Relaxed point defects in As2Se2S (C2/m)

Each is one defect in a periodic cell, named by the atoms that it adds and removes. Nearby atoms may have rearranged, and its site needn't be the most stable one. Unless it was free, the lattice is the bulk crystal's, which may come from another functional.

One interstitial Ni atom (As20NiS10Se20, charge +3, atomic moments summing to 1.1 μB), loosely relaxed in HSE06:
51
Lattice="-0.9643 0 9.4058 6.8652 -9.181 0.0004 6.8652 9.181 0.0004" pbc="T T T"
S 4.847 -5.501 0.407
S 4.849 -1.845 0.406
S 11.639 0.007 0.412
S 4.773 1.831 0.415
S 4.769 5.507 0.654
As 9.415 -3.669 0.959
As 2.725 -1.902 1.166
As 9.497 0.138 1.211
As 2.631 1.704 1.214
As 9.588 3.748 1.166
Se 6.921 3.774 2.613
Se 6.92 7.248 2.613
Se 6.889 -7.31 2.699
Se 6.893 -0.034 2.707
Se 6.886 -3.669 2.773
Ni 4.884 5.507 3.01
Se 3.388 -3.67 3.058
Se 10.168 -1.739 3.12
Se 3.211 0.024 3.069
Se 10.079 1.817 3.069
Se 3.297 3.578 3.124
As 0.937 0.014 3.949
As 7.932 -5.455 4.049
As 7.807 1.825 3.952
As 8.036 5.51 3.964
As 7.941 -1.892 4.051
As 11.739 0.022 5.426
As 4.868 1.817 5.426
As 4.954 -5.514 5.467
As 4.952 -1.829 5.467
As 4.823 5.51 5.481
Se 9.457 -3.672 6.222
Se 2.667 -1.829 6.304
Se 9.533 3.663 6.301
Se 9.488 -0.029 6.389
Se 2.619 1.864 6.394
Se 5.891 3.672 6.658
Se 5.895 7.345 6.657
Se 5.882 -7.366 6.785
Se 5.9 -3.671 6.783
Se 5.88 0.023 6.784
As 3.258 -3.672 8.102
As 10.08 -1.691 8.193
As 3.271 -0.074 8.197
As 10.135 1.913 8.198
As 3.214 3.529 8.199
S 7.942 -5.458 8.889
S 7.944 -1.882 8.885
S 7.993 5.509 8.94
S 1.112 -0.056 8.98
S 7.976 1.897 8.978

One interstitial Ni atom (As20NiS10Se20, charge +2, atomic moments summing to 1.8 μB), loosely relaxed in HSE06:
51
Lattice="-0.9643 0 9.4058 6.8652 -9.181 0.0004 6.8652 9.181 0.0004" pbc="T T T"
S 4.844 -5.512 0.419
S 4.843 -1.826 0.419
S 11.641 0.024 0.429
S 4.776 1.819 0.428
S 4.763 5.509 0.606
As 9.417 -3.667 0.914
As 2.721 -1.897 1.161
As 9.523 0.136 1.243
As 2.657 1.712 1.241
As 9.587 3.749 1.16
Se 6.909 3.775 2.636
Se 6.907 7.246 2.637
Se 6.884 -7.305 2.72
Se 6.885 -0.037 2.724
Se 6.877 -3.67 2.774
Ni 4.866 5.503 2.982
Se 3.383 -3.67 3.06
Se 3.204 0.004 3.101
Se 10.068 1.834 3.106
Se 10.176 -1.736 3.17
Se 3.307 3.566 3.174
As 0.936 0.012 3.965
As 7.801 1.829 3.969
As 8.032 5.51 3.979
As 7.921 -5.457 4.056
As 7.927 -1.886 4.056
As 11.716 0.016 5.399
As 4.849 1.821 5.401
As 4.944 -5.513 5.453
As 4.944 -1.832 5.456
As 4.854 5.508 5.471
Se 9.49 -3.67 6.246
Se 2.664 -1.839 6.305
Se 9.53 3.677 6.304
Se 9.472 -0.008 6.37
Se 2.606 1.846 6.371
Se 5.902 3.657 6.647
Se 5.902 7.359 6.646
Se 5.879 -7.367 6.753
Se 5.907 -3.673 6.759
Se 5.878 0.023 6.756
As 3.264 -3.673 8.09
As 10.088 -1.698 8.159
As 3.27 -0.056 8.21
As 10.137 1.892 8.214
As 3.224 3.536 8.164
S 7.957 -5.471 8.877
S 7.956 -1.873 8.872
S 8.002 5.506 8.929
S 1.118 -0.034 8.975
S 7.986 1.87 8.977

One interstitial Ni atom (As20NiS10Se20, charge +1, atomic moments summing to 1 μB), loosely relaxed in HSE06:
51
Lattice="-0.9643 0 9.4058 6.8652 -9.181 0.0004 6.8652 9.181 0.0004" pbc="T T T"
S 4.833 -5.51 0.414
S 4.833 -1.83 0.415
S 11.639 0.019 0.451
S 4.774 1.824 0.453
S 4.792 5.51 0.632
As 9.473 -3.668 1.091
As 2.709 -1.853 1.17
As 9.573 3.707 1.166
As 9.524 0.043 1.277
As 2.659 1.805 1.276
Se 6.911 3.733 2.634
Se 6.91 7.293 2.634
Se 6.83 -7.331 2.66
Se 6.817 -3.67 2.692
Se 6.831 -0.012 2.665
Ni 5.076 5.506 2.998
Se 3.372 -3.671 3.079
Se 10.075 -1.795 3.115
Se 3.231 0.024 3.1
Se 10.095 1.812 3.107
Se 3.205 3.629 3.118
As 0.958 0.022 3.94
As 7.823 1.819 3.941
As 7.811 -5.49 3.989
As 7.818 -1.855 3.99
As 8.007 5.512 3.955
As 4.925 -5.507 5.449
As 11.745 0.009 5.422
As 4.883 1.826 5.426
As 4.928 -1.836 5.45
As 4.901 5.509 5.458
Se 9.534 -3.671 6.249
Se 2.656 -1.829 6.294
Se 9.518 3.668 6.291
Se 9.502 -0.034 6.366
Se 2.64 1.871 6.367
Se 5.895 -7.361 6.74
Se 5.918 -3.673 6.748
Se 5.896 0.015 6.746
Se 5.939 3.666 6.669
Se 5.936 7.352 6.668
As 3.248 -3.674 8.11
As 10.103 -1.734 8.18
As 3.241 -0.036 8.214
As 10.106 1.87 8.217
As 3.242 3.569 8.187
S 7.991 -5.472 8.925
S 7.989 -1.873 8.922
S 7.997 5.505 8.94
S 1.11 -0.046 8.965
S 7.975 1.881 8.967

One interstitial Ni atom (As20NiS10Se20), relaxed in HSE06:
51
Lattice="-0.9643 0 9.4058 6.8652 -9.181 0.0004 6.8652 9.181 0.0004" pbc="T T T"
S 4.818 5.511 0.412
S 4.802 -5.467 0.464
S 4.8 -1.874 0.462
S 11.746 0.028 0.489
S 4.877 1.809 0.492
As 9.504 -3.669 0.738
As 2.671 -1.847 1.205
As 9.541 3.697 1.215
As 9.685 0.045 1.394
As 2.82 1.804 1.406
Se 6.928 -7.308 2.644
Se 6.932 -0.037 2.643
Se 6.87 3.644 2.662
Se 6.869 7.371 2.663
Se 6.514 -3.672 2.791
Ni 8.823 -3.673 2.923
Se 3.295 0.014 3.114
Se 10.164 1.822 3.115
Se 3.233 -3.675 3.197
Se 3.351 3.602 3.345
Se 10.22 -1.769 3.353
As 0.991 0.036 3.944
As 7.861 1.798 3.943
As 7.831 5.507 3.971
As 7.822 -5.459 4.055
As 7.831 -1.883 4.057
As 4.921 5.509 5.317
As 11.724 0.025 5.444
As 4.858 1.808 5.449
As 4.855 -5.51 5.51
As 4.86 -1.836 5.51
Se 9.608 -3.674 6.341
Se 2.594 -1.815 6.358
Se 9.483 0.01 6.406
Se 2.615 1.828 6.409
Se 9.456 3.648 6.362
Se 5.907 3.65 6.646
Se 5.907 7.365 6.643
Se 5.863 -7.342 6.795
Se 5.836 -3.674 6.809
Se 5.865 -0.003 6.799
As 10.209 -1.799 8.102
As 3.343 3.635 8.104
As 3.204 -3.673 8.203
As 3.239 0.002 8.252
As 10.107 1.834 8.251
S 8.044 -5.472 8.823
S 8.043 -1.87 8.816
S 7.933 5.506 9.011
S 1.122 0.001 9.072
S 7.991 1.824 9.077

One interstitial Ni atom (As20NiS10Se20, charge +4), relaxed in HSE06:
51
Lattice="-0.9643 0 9.4058 6.8652 -9.181 0.0004 6.8652 9.181 0.0004" pbc="T T T"
S 11.822 -0.176 0.197
S 4.947 5.668 0.19
S 4.878 -5.576 0.349
S 4.871 1.921 0.339
S 4.706 -1.833 0.506
As 9.691 -3.623 0.993
As 9.696 -0.043 0.992
As 2.715 1.864 1.067
As 9.591 3.664 1.091
As 2.703 -1.828 1.509
Se 7.036 -3.66 2.606
Se 7.039 -0.014 2.594
Se 7.03 -7.26 2.746
Se 7.031 3.587 2.737
Se 10.212 -1.838 3.013
Se 6.849 7.341 3.034
Se 3.342 -3.644 3.112
Se 3.342 -0.026 3.116
Se 10.355 1.786 3.346
Se 3.489 3.719 3.349
As 7.956 -5.403 4.036
As 7.942 -1.836 3.959
As 7.954 1.727 4.025
As 1.144 0.101 4.124
As 8.007 5.406 4.12
Ni 11.838 -1.836 4.688
As 11.227 0.35 5.124
As 4.357 5.16 5.126
As 4.85 -5.352 5.385
As 4.852 1.678 5.38
As 4.779 -1.836 5.555
Se 2.605 1.804 6.315
Se 9.47 3.7 6.325
Se 5.783 -7.385 6.416
Se 9.246 -3.641 6.394
Se 9.254 -0.025 6.401
Se 5.773 3.711 6.421
Se 2.461 -1.838 6.473
Se 5.729 7.344 6.844
Se 5.771 -3.632 6.876
Se 5.77 -0.042 6.876
As 10.378 -1.831 7.967
As 10.157 1.968 8.088
As 3.288 3.555 8.083
As 3.169 -3.636 8.231
As 3.162 -0.028 8.212
S 8.021 -5.497 8.893
S 8.117 -1.837 8.945
S 8.032 1.821 8.904
S 1.031 0.208 9.08
S 7.899 5.3 9.087
